Relaxed structures from a DFT study of an O vacancy near the interface of amorphous HfO2 on amorphous InGaZnO4

They can include metastable forms and reference structures, such as a clean host or a free molecule. Learned potentials proposed many of the starting structures, and made any amorphous part.

A periodic cell (Ga20Hf40In20O159Zn20, charge +1, net moment 1 μB), relaxed in HSE06:
259
Lattice="11 0 0 0 11 0 0 0 26.3517" pbc="T T T"
O 7.916 1.033 0.059
O 6.087 8.391 0.094
In 1.74 9.296 0.26
O 4.409 5.712 0.434
O 5.199 0.083 0.488
Ga 0.89 4.32 0.724
O 3.464 8.268 0.671
In 9.567 2.125 0.894
O 10.401 5.585 0.874
Zn 5.252 2.016 1.023
O 0.212 7.952 1.13
O 7.68 9.766 1.51
Zn 7 7.477 1.581
O 7.21 5.404 1.679
In 4.866 9.56 1.823
In 1.905 1.032 1.915
In 9.72 9.521 1.87
O 0.763 10.28 1.862
O 0.802 2.846 2.004
O 1.868 5.372 1.975
Zn 7.292 0.577 2.067
O 3.666 2.15 2.217
Ga 9.025 5.499 2.221
In 3.656 6.604 2.186
O 8.795 7.432 2.323
O 6.622 2.402 2.405
Ga 0.676 6.764 2.478
O 9.256 3.656 2.628
O 9.272 0.87 2.653
O 5.38 7.738 2.762
O 3.227 10.442 2.818
Zn 2.967 3.775 2.916
Zn 6.206 4.213 2.905
O 2.011 7.821 3.129
O 5.875 10.828 3.409
O 4.522 4.909 3.477
O 10.483 5.923 3.632
Ga 1.658 9.619 3.563
Zn 4.262 0.925 3.713
Zn 8.159 2.466 3.845
In 0.125 3.851 3.782
O 10.302 9.29 3.928
O 1.227 0.628 4.078
In 9.129 7.6 4.533
In 10.196 0.38 4.567
O 2.01 4.048 4.601
O 7.678 5.992 4.569
In 5.835 7.164 4.714
Ga 6.839 10.379 4.881
O 3.749 6.885 4.973
O 7.287 8.648 5.007
O 6.807 3.3 5.06
O 8.174 0.688 5.231
O 10.228 2.687 5.204
O 3.763 1.701 5.403
O 2.097 9.474 5.41
In 3.641 4.889 5.542
Ga 7.29 4.826 5.944
In 2.02 0.638 6.064
Zn 5.451 2.192 6.056
Ga 3.039 8.08 6.126
O 5.968 0.121 6.353
O 5.659 5.618 6.366
O 10.969 10.754 6.449
O 9.933 7.515 6.478
O 4.745 8.552 6.784
Zn 0.401 8.803 6.762
Ga 10.681 3.127 6.936
Ga 7.716 1.029 7.068
O 1.843 7.463 7.343
O 8.365 4.938 7.446
Ga 4.808 10.237 7.498
O 1.032 1.968 7.551
O 3.318 4.511 7.574
O 0.087 4.816 7.551
O 9.221 2.213 7.724
O 6.484 2.315 7.722
Ga 9.775 6.16 7.661
Zn 5.626 7.067 7.695
O 3.057 10.744 7.742
Zn 1.788 5.694 8.136
O 8.404 10.639 8.051
In 10.367 0.412 8.331
O 7.209 7.396 8.705
O 0.512 9.56 8.803
Zn 2.167 2.365 9.022
In 7.936 3.444 8.956
Ga 4.535 4.492 9.02
O 5.652 10.498 9.087
O 4.569 6.384 9.217
In 7.455 9.326 9.308
Ga 2.256 10.049 9.32
O 10.145 6.822 9.426
Zn 5.552 1.455 9.512
O 4.019 2.792 9.568
O 6.253 4.536 9.909
O 3.535 8.943 10.044
O 2.103 5.873 10.145
Ga 10.695 8.533 10.127
O 2.159 0.606 10.248
O 10.076 0.941 10.271
O 7.246 1.976 10.312
In 6.394 6.66 10.541
Ga 3.359 7.161 10.459
O 8.993 4.034 10.743
O 9.103 9.267 10.71
O 1.369 2.976 10.763
Ga 9.582 5.778 10.87
O 6.33 8.792 11.056
Ga 4.849 9.951 11.12
O 4.956 0.784 11.335
Zn 0.647 1.119 11.332
O 1.063 8.691 11.308
In 8.431 0.697 11.428
Ga 1.621 4.64 11.487
In 3.353 2.01 11.607
Zn 6.88 3.409 11.691
O 8.157 6.574 11.687
O 4.598 6.771 11.854
O 10.979 5.386 11.975
O 3.303 4.087 12.162
In 9.823 3.291 12.664
In 8.521 8.598 12.696
O 4.166 9.526 12.796
O 7.957 2.232 12.921
Ga 4.416 5.29 12.888
O 7.594 10.582 12.914
O 10.652 1.362 12.981
O 6.134 4.549 13.123
Ga 1.01 8.304 13.064
O 2.455 1.144 13.271
O 1.978 6.697 13.401
O 10.347 7.585 13.5
Zn 5.49 8.413 13.486
O 0.799 3.813 13.636
Zn 7.625 5.889 13.743
O 7.146 7.706 13.91
Zn 10.171 10.656 13.949
O 9.197 4.75 14.019
Zn 3.236 10.489 14.132
Hf 0.171 5.752 14.179
Hf 7.15 0.966 14.521
Hf 1.202 2.048 14.566
O 4.242 5.535 14.722
O 1.823 8.942 14.658
O 5.371 2.177 14.795
Hf 2.993 7.208 15.227
Hf 5.575 4.121 15.332
O 4.688 8.292 15.323
O 8.692 10.858 15.27
O 0.415 0.27 15.454
O 10.483 2.646 15.619
O 1.623 5.773 15.749
O 7.97 2.356 15.781
O 5.903 10.859 15.753
O 7.132 5.202 15.917
O 2.486 2.628 15.953
O 10.164 5.941 15.967
O 3.131 10.915 16.028
Hf 9.113 4.169 16.135
Hf 9.65 1.061 16.529
Hf 4.5 1.334 16.543
Hf 1.306 9.801 16.734
Hf 5.88 9.021 16.794
O 7.606 8.086 16.9
O 4.853 3.57 17.035
O 2.437 7.902 17.094
O 10.85 8.235 17.122
Hf 0.616 6.367 17.421
O 0.082 4.179 17.518
Hf 1.961 3.36 17.756
O 5.192 7.367 17.841
O 10.496 10.62 17.76
O 8.53 4.631 17.949
Hf 6.995 6.143 17.968
O 5.867 1.344 18.053
Hf 9.123 8.78 18.124
O 9.331 1.96 18.297
O 3.443 2.03 18.36
O 2.233 10.238 18.392
O 5.125 9.834 18.547
O 8.016 10.436 18.494
O 2.207 5.231 18.587
O 1.019 2.093 18.933
Hf 3.59 8.418 19.002
Hf 5.28 3.083 19.122
O 6.005 4.966 19.131
Hf 10.005 3.705 19.246
O 8.25 7.181 19.173
O 10.648 6.025 19.281
Hf 9.743 0.394 19.654
O 1.67 7.774 19.686
Hf 6.357 0.19 19.764
Hf 2.589 0.751 19.781
O 10.04 9.076 19.933
O 6.887 2.381 20.186
O 4.614 1.21 20.438
Hf 1.423 5.809 20.402
O 8.725 4.662 20.488
O 4.253 7.403 20.602
O 3.085 9.838 20.621
O 0.594 0.147 20.668
O 9.764 2.166 20.756
O 4.308 3.832 20.786
O 0.492 4.06 20.771
O 8.166 0.094 20.906
Hf 9.285 6.549 20.899
Hf 0.809 9.1 21.055
O 2.35 1.991 21.445
O 6.035 9.838 21.45
Hf 7.586 3.494 21.697
Hf 4.599 5.675 21.74
O 0.158 7.017 21.724
O 7.997 7.761 21.845
Hf 0.446 2.236 21.865
O 6.534 5.215 22.123
O 2.51 5.877 22.071
Hf 4.19 2.292 22.335
Hf 4.221 9.212 22.28
Hf 7.967 9.709 22.378
O 2.111 8.655 22.607
O 10.126 9.513 22.58
O 8.946 5.542 22.835
O 4.081 0.185 22.861
O 6.208 2.43 22.902
O 5.092 7.351 23.093
O 8.748 2.845 23.238
O 4.157 4.252 23.249
O 0.636 0.797 23.459
O 0.433 3.362 23.54
Hf 7.273 6.678 23.527
Hf 1.535 6.961 23.5
O 8.54 0.065 24.009
O 7.283 8.711 24.088
O 3.303 2.073 24.32
Hf 9.717 4.367 24.337
Hf 10.434 10.397 24.377
O 4 9.239 24.51
O 6.149 0.287 24.59
Hf 7.36 1.955 24.566
O 0.089 5.999 24.586
O 2.966 6.34 24.724
Hf 4.153 0.212 24.9
O 5.911 5.804 24.855
O 0.644 8.6 24.907
Hf 1.23 2.033 25.005
Hf 4.021 4.327 25.221
O 8.507 6.324 25.227
Hf 4.614 7.402 25.322
O 8.257 3.574 25.582
O 5.578 3.071 25.773
Hf 7.317 9.992 25.772
O 10.822 0.779 25.923
O 10.761 3.308 25.941
Hf 10.161 7.244 25.865
O 9.329 9.217 25.887
O 2.276 3.669 26.018
O 2.399 0.346 26.13
Zn 6.879 4.796 26.227

A periodic cell (Ga20Hf40In20O159Zn20), relaxed in HSE06:
259
Lattice="11 0 0 0 11 0 0 0 26.3517" pbc="T T T"
O 7.989 1.062 0.005
O 6.07 8.383 0.067
O 4.416 5.674 0.328
In 1.735 9.359 0.261
O 5.246 0.086 0.464
O 3.396 8.213 0.615
Ga 0.824 4.319 0.718
O 10.282 5.537 0.73
In 9.668 2.013 0.944
Zn 5.214 2.029 1.069
O 0.1 7.95 1.204
O 7.703 9.729 1.429
Zn 6.91 7.371 1.546
O 7.169 5.33 1.641
In 4.891 9.475 1.715
In 1.949 1.068 1.948
O 0.667 2.747 1.911
O 1.696 5.434 1.944
In 9.702 9.497 1.922
O 0.805 10.256 1.904
Zn 7.31 0.533 2.016
In 3.568 6.412 2.047
Ga 8.998 5.442 2.107
O 3.689 2.182 2.347
O 6.619 2.3 2.441
O 8.64 7.32 2.404
O 9.308 0.73 2.627
O 9.191 3.606 2.59
Ga 0.62 6.819 2.58
O 5.226 7.639 2.686
O 3.3 10.443 2.67
Zn 6.314 4.118 2.958
O 2.02 7.774 3.249
O 5.927 10.688 3.317
O 4.665 5.005 3.4
Ga 1.867 9.614 3.544
O 10.4 5.86 3.61
Zn 4.398 0.803 3.663
In 0.06 3.782 3.682
Zn 3.482 3.496 3.768
Zn 8.213 2.33 3.918
O 10.098 9.155 3.961
O 1.295 0.517 4.084
In 5.554 6.791 4.54
In 10.247 0.19 4.561
O 1.868 3.973 4.631
In 8.887 7.473 4.565
Ga 6.828 10.192 4.812
O 7.367 5.823 4.883
O 7.018 8.419 4.949
O 10.15 2.419 4.995
O 6.782 3.143 5.05
O 8.201 0.469 5.195
O 3.795 1.784 5.247
O 2.558 9.543 5.308
O 3.659 6.533 5.381
In 2.167 0.55 6.052
Zn 5.466 2.078 6.095
O 5.943 0.016 6.228
Ga 7.056 4.55 6.193
In 2.155 5.237 6.181
Ga 3.064 8.059 6.185
O 0.163 10.52 6.403
O 9.769 7.402 6.479
Ga 10.633 2.934 6.7
O 0.064 4.705 6.668
O 4.708 8.402 6.945
Ga 7.766 0.798 7.039
Zn 0.206 8.628 6.978
O 5.505 4.934 7.14
O 1.672 7.228 7.135
O 1.075 1.92 7.41
O 8.399 4.628 7.449
Ga 9.767 5.86 7.427
Ga 4.953 10.114 7.501
O 6.627 2.118 7.704
O 9.339 2.055 7.722
Zn 5.601 6.873 7.655
O 3.26 10.776 7.754
O 8.645 10.429 7.868
O 2.698 4.596 8.077
In 10.563 0.358 8.213
O 7.218 7.236 8.61
Zn 2.196 2.753 8.848
Ga 4.658 4.458 8.81
Zn 1.456 6.013 8.845
O 0.825 9.529 8.866
O 5.983 10.422 8.931
In 8.023 3.252 9.044
O 10.492 5.969 9.11
In 7.668 9.155 9.162
O 4.561 6.319 9.28
O 4.164 2.751 9.368
Ga 2.512 10.211 9.384
Zn 5.659 1.324 9.474
O 6.354 4.398 9.98
O 2.13 0.814 10.131
O 3.67 9.013 10.196
O 10.215 0.325 10.256
O 9.393 8.47 10.26
O 7.368 1.766 10.399
In 6.467 6.515 10.447
Ga 10.824 9.532 10.471
O 2.073 6.244 10.63
Ga 3.582 7.214 10.626
O 1.392 3.192 10.654
Ga 9.7 5.715 10.746
O 9.065 3.934 10.809
O 6.536 8.767 11.027
O 4.85 0.672 11.164
Zn 0.578 1.391 11.168
In 3.358 2.042 11.449
Ga 5.021 9.87 11.396
O 8.225 6.472 11.589
Zn 6.875 3.297 11.661
Ga 1.658 4.696 11.707
In 8.283 0.413 11.783
O 1.032 9.482 11.784
O 4.851 6.723 11.893
O 10.967 5.506 12.047
O 3.426 4.09 12.106
In 8.47 8.664 12.24
In 9.673 3.319 12.784
O 10.795 1.641 12.873
Ga 4.527 5.261 12.922
O 7.907 2.132 12.995
O 4.208 9.357 12.97
O 6.23 4.491 13.174
Ga 1.04 8.483 13.238
O 6.606 10.709 13.231
O 2.563 1.263 13.272
Zn 7.607 5.901 13.441
O 2.009 6.865 13.436
O 1.04 3.996 13.647
O 10.376 7.773 13.733
O 7.511 7.796 13.889
Zn 5.876 8.956 13.941
O 9.224 4.907 14.022
Zn 3.296 10.605 14.084
Hf 0.272 5.836 14.169
Hf 1.174 2.091 14.442
Hf 6.898 1.094 14.619
O 4.339 5.613 14.726
O 1.931 9.037 14.778
O 5.125 2.232 14.863
Hf 3.18 7.317 15.228
Zn 8.979 7.701 15.246
O 8.445 0.151 15.439
O 10.263 2.751 15.397
Hf 5.757 4.131 15.411
O 4.893 8.39 15.532
O 0.485 0.428 15.611
O 7.519 2.97 15.601
O 1.657 5.947 15.75
O 2.366 2.677 16.005
O 7.112 5.522 16.004
O 10.114 6.149 15.959
O 3.101 10.99 16.03
O 5.767 10.989 15.968
Hf 9.02 4.302 16.099
Hf 9.758 1.084 16.439
Hf 4.374 1.444 16.614
O 7.819 8.16 16.746
Hf 1.4 9.902 16.673
O 4.874 3.703 17.104
O 2.531 7.957 17.131
O 10.85 8.362 17.084
Hf 6.058 9.282 17.077
O 0.032 4.269 17.414
Hf 0.696 6.518 17.421
Hf 1.858 3.392 17.764
O 10.262 10.667 17.881
O 8.467 4.71 17.955
Hf 6.921 6.202 18.024
O 5.338 7.588 18.021
O 5.834 1.478 18.108
O 9.294 2.103 18.163
Hf 9.125 8.859 18.224
O 3.37 2.144 18.435
O 7.531 10.139 18.393
O 2.15 10.326 18.423
O 2.193 5.281 18.548
O 4.926 10.055 18.641
O 0.866 2.055 18.901
Hf 3.58 8.53 19.02
O 8.198 7.248 19.148
Hf 5.246 3.191 19.152
Hf 9.946 3.893 19.181
O 10.659 6.072 19.228
O 5.925 5.108 19.284
Hf 9.898 0.722 19.619
O 1.672 7.815 19.661
Hf 6.333 0.308 19.765
Hf 2.563 0.803 19.832
O 10.062 8.785 20.011
O 6.881 2.489 20.221
O 8.705 4.831 20.448
Hf 1.452 5.856 20.381
O 4.584 1.299 20.473
O 4.267 7.547 20.641
O 8.297 0.084 20.687
O 0.557 0.185 20.678
O 9.714 2.396 20.738
O 0.518 4.127 20.705
O 3.017 9.911 20.665
O 4.21 3.894 20.779
Hf 9.322 6.718 20.85
Hf 0.818 9.128 21.079
O 2.299 2.054 21.477
O 6.071 9.981 21.47
Hf 7.67 3.603 21.703
Hf 4.642 5.734 21.66
O 0.21 7.018 21.734
O 7.981 7.835 21.817
Hf 0.412 2.411 21.922
O 2.56 5.933 22.027
O 6.542 5.273 22.125
Hf 4.198 2.366 22.328
Hf 4.227 9.266 22.289
Hf 7.99 9.783 22.307
O 2.127 8.691 22.627
O 10.175 9.524 22.554
O 8.946 5.569 22.805
O 4.075 0.254 22.866
O 6.261 2.508 22.89
O 5.082 7.411 23.079
O 8.876 2.864 23.196
O 4.195 4.305 23.207
O 0.59 0.895 23.443
Hf 7.288 6.734 23.509
Hf 1.549 6.973 23.471
O 0.508 3.5 23.556
O 8.576 0.129 23.912
O 7.288 8.795 24.026
O 3.304 2.156 24.315
Hf 9.697 4.458 24.364
Hf 10.444 10.419 24.353
Hf 7.445 1.975 24.5
O 4.038 9.302 24.503
O 6.182 0.347 24.563
O 0.105 6.052 24.572
O 2.964 6.323 24.683
O 5.947 5.878 24.821
Hf 4.193 0.279 24.898
O 0.675 8.639 24.924
Hf 1.226 2.049 25.015
Hf 3.942 4.3 25.168
O 8.534 6.438 25.16
Hf 4.6 7.402 25.258
O 8.131 3.692 25.426
Hf 7.323 10.011 25.729
O 5.479 3.083 25.82
Hf 10.175 7.298 25.841
O 9.329 9.251 25.797
O 10.894 0.712 25.928
O 10.686 3.257 25.897
O 2.204 3.695 26.009
O 2.447 0.418 26.141
Zn 6.703 4.736 26.221

A periodic cell (Ga20Hf40In20O159Zn20, charge +1, net moment 1 μB), relaxed in HSE06:
259
Lattice="11 0 0 0 11 0 0 0 26.3517" pbc="T T T"
O 7.97 1.055 0.009
O 6.058 8.382 0.061
O 4.413 5.667 0.331
In 1.72 9.349 0.263
O 5.227 0.086 0.472
O 3.388 8.21 0.62
Ga 0.822 4.317 0.714
O 10.28 5.541 0.744
In 9.649 2.021 0.933
Zn 5.208 2.022 1.065
O 0.091 7.955 1.203
O 7.687 9.728 1.436
Zn 6.908 7.379 1.534
O 7.166 5.339 1.625
In 4.884 9.479 1.725
In 1.946 1.069 1.945
O 0.661 2.749 1.91
O 1.692 5.433 1.945
In 9.694 9.506 1.919
O 0.802 10.258 1.912
Zn 7.301 0.53 2.036
In 3.559 6.421 2.041
Ga 8.992 5.445 2.114
O 3.682 2.19 2.351
O 8.633 7.324 2.404
O 6.598 2.303 2.456
O 9.294 0.742 2.625
O 9.181 3.608 2.59
Ga 0.613 6.821 2.577
O 5.225 7.642 2.68
O 3.299 10.449 2.685
Zn 6.28 4.131 2.903
O 2.011 7.775 3.257
O 4.653 5.014 3.409
O 5.928 10.693 3.357
Ga 1.86 9.618 3.545
O 10.396 5.863 3.612
Zn 4.4 0.818 3.663
In 0.065 3.791 3.67
Zn 3.469 3.502 3.769
Zn 8.196 2.364 3.912
O 10.083 9.179 3.966
O 1.288 0.533 4.088
In 5.561 6.793 4.526
In 10.238 0.218 4.551
In 8.871 7.491 4.552
O 1.865 3.989 4.652
O 7.372 5.828 4.862
Ga 6.82 10.205 4.862
O 10.163 2.449 5.005
O 7 8.427 4.987
O 6.793 3.139 5.091
O 8.201 0.487 5.215
O 3.801 1.79 5.259
O 2.531 9.56 5.322
O 3.689 6.572 5.417
In 2.159 0.578 6.047
Zn 5.465 2.089 6.115
Ga 7.064 4.575 6.188
In 2.17 5.275 6.179
Ga 3.091 8.103 6.206
O 5.973 0.027 6.313
O 9.773 7.433 6.449
O 0.142 10.555 6.417
Ga 10.661 2.963 6.702
O 0.096 4.735 6.735
Zn 0.212 8.66 6.891
Ga 7.798 0.878 7.042
O 4.697 8.452 7.034
O 1.673 7.277 7.126
O 5.534 4.991 7.165
O 1.084 1.94 7.438
O 8.415 4.687 7.44
Ga 9.787 5.913 7.426
Ga 4.944 10.167 7.573
O 9.351 2.086 7.713
O 6.626 2.163 7.732
Zn 5.638 6.92 7.666
O 3.239 10.811 7.761
O 8.612 10.497 7.936
O 2.721 4.66 8.09
In 10.557 0.383 8.234
O 7.243 7.289 8.644
Ga 4.654 4.513 8.809
Zn 1.466 6.117 8.819
Zn 2.203 2.81 8.853
O 0.811 9.568 8.903
In 8.057 3.337 9.032
O 10.495 6.166 9.106
O 5.877 10.46 9.095
In 7.645 9.214 9.196
O 4.597 6.371 9.324
O 4.169 2.808 9.386
Ga 2.502 10.245 9.383
Zn 5.716 1.434 9.499
O 6.359 4.42 10.009
O 2.208 0.839 10.177
O 3.674 9.087 10.239
O 10.261 0.347 10.309
O 7.489 1.82 10.354
O 9.324 8.62 10.433
In 6.475 6.534 10.47
Ga 10.863 9.535 10.521
O 2.086 6.321 10.61
Ga 3.604 7.282 10.648
O 1.389 3.225 10.656
O 9.177 4.019 10.716
Ga 9.71 5.823 10.727
O 6.551 8.791 11.043
Zn 0.696 1.388 11.243
O 5.017 0.868 11.296
Ga 5.103 10.015 11.266
In 3.402 2.113 11.476
O 8.217 6.489 11.612
In 8.616 0.698 11.75
Zn 6.812 3.291 11.655
Ga 1.649 4.769 11.65
O 1.066 9.47 11.831
O 10.976 5.582 12.038
O 4.841 6.806 11.961
O 3.378 4.153 12.134
In 8.339 8.728 12.33
In 9.75 3.445 12.685
O 10.586 1.567 12.784
Ga 4.495 5.311 12.945
O 4.434 9.623 12.948
O 7.907 2.29 12.979
O 7.266 10.617 13.053
O 2.439 1.253 13.199
O 6.182 4.51 13.162
Ga 1.031 8.451 13.273
Zn 7.602 5.864 13.449
O 2.004 6.823 13.458
O 0.875 3.924 13.599
O 10.375 7.767 13.794
O 7.468 7.75 13.934
Zn 5.783 8.712 13.894
O 9.218 4.912 14.031
Zn 3.288 10.641 14.07
Hf 0.249 5.816 14.193
Hf 6.995 1.062 14.539
Hf 1.09 2.046 14.459
O 5.167 2.151 14.764
O 4.319 5.566 14.761
O 1.984 9.008 14.767
Hf 3.146 7.239 15.278
Zn 8.999 7.682 15.279
O 10.246 2.691 15.417
Hf 5.754 4.054 15.361
O 8.432 0.121 15.501
O 4.844 8.315 15.524
O 0.451 0.362 15.592
O 7.515 2.874 15.598
O 1.627 5.866 15.761
O 5.791 10.903 15.809
O 2.294 2.658 15.931
O 7.109 5.438 15.973
O 10.1 6.104 15.977
O 3.089 10.98 16.012
Hf 9.009 4.251 16.092
Hf 9.752 1.042 16.49
Hf 4.43 1.382 16.559
O 7.806 8.105 16.744
Hf 1.396 9.857 16.664
O 4.827 3.576 17.018
Hf 6.051 9.25 17.048
O 2.498 7.901 17.142
O 10.83 8.322 17.07
O 0.03 4.227 17.414
Hf 0.667 6.467 17.439
Hf 1.866 3.356 17.73
O 8.491 4.683 17.939
O 10.265 10.624 17.904
Hf 6.938 6.171 17.979
O 5.342 7.555 17.995
O 5.85 1.405 18.058
O 9.28 2.059 18.197
Hf 9.114 8.817 18.233
O 3.368 2.073 18.374
O 7.513 10.088 18.375
O 2.139 10.281 18.405
O 2.183 5.236 18.546
O 4.908 10.018 18.59
O 0.876 2.033 18.88
Hf 3.58 8.478 19.017
Hf 5.236 3.123 19.11
O 5.942 5.002 19.137
O 8.198 7.203 19.147
Hf 9.954 3.849 19.187
O 10.653 6.037 19.236
Hf 9.89 0.669 19.646
O 1.661 7.781 19.655
Hf 6.324 0.257 19.755
Hf 2.562 0.768 19.8
O 10.051 8.767 20.012
O 6.866 2.426 20.196
O 4.573 1.262 20.439
O 8.701 4.782 20.45
Hf 1.451 5.826 20.385
O 4.246 7.467 20.618
O 3.028 9.87 20.644
O 8.275 0.044 20.68
O 0.568 0.152 20.674
O 0.511 4.099 20.706
O 9.725 2.347 20.75
O 4.253 3.873 20.764
Hf 9.309 6.678 20.861
Hf 0.813 9.092 21.072
O 2.306 2.032 21.445
O 6.052 9.947 21.454
Hf 7.63 3.563 21.678
Hf 4.61 5.707 21.709
O 0.202 6.998 21.731
O 7.967 7.816 21.809
Hf 0.425 2.38 21.915
O 2.53 5.892 22.048
O 6.532 5.255 22.101
Hf 4.189 2.337 22.315
Hf 4.212 9.255 22.292
Hf 7.979 9.758 22.312
O 2.119 8.669 22.62
O 10.155 9.511 22.552
O 8.945 5.58 22.802
O 4.069 0.234 22.858
O 6.237 2.478 22.879
O 5.066 7.402 23.076
O 8.831 2.865 23.186
O 4.173 4.272 23.212
O 0.592 0.873 23.442
O 0.488 3.474 23.549
Hf 7.28 6.722 23.503
Hf 1.53 6.957 23.48
O 8.56 0.117 23.915
O 7.279 8.777 24.025
O 3.291 2.131 24.308
Hf 9.686 4.438 24.348
Hf 10.432 10.407 24.351
Hf 7.42 1.966 24.504
O 4.017 9.29 24.503
O 6.165 0.33 24.566
O 0.09 6.035 24.578
O 2.955 6.311 24.686
O 5.926 5.859 24.804
Hf 4.177 0.265 24.899
O 0.661 8.625 24.922
Hf 1.215 2.037 25.015
Hf 3.939 4.288 25.176
O 8.514 6.421 25.165
Hf 4.589 7.395 25.26
O 8.137 3.67 25.438
Hf 7.316 10.004 25.731
O 5.484 3.07 25.811
Hf 10.158 7.284 25.845
O 9.317 9.242 25.803
O 10.874 0.709 25.923
O 10.684 3.261 25.896
O 2.204 3.68 26.012
O 2.433 0.408 26.146
Zn 6.717 4.742 26.2
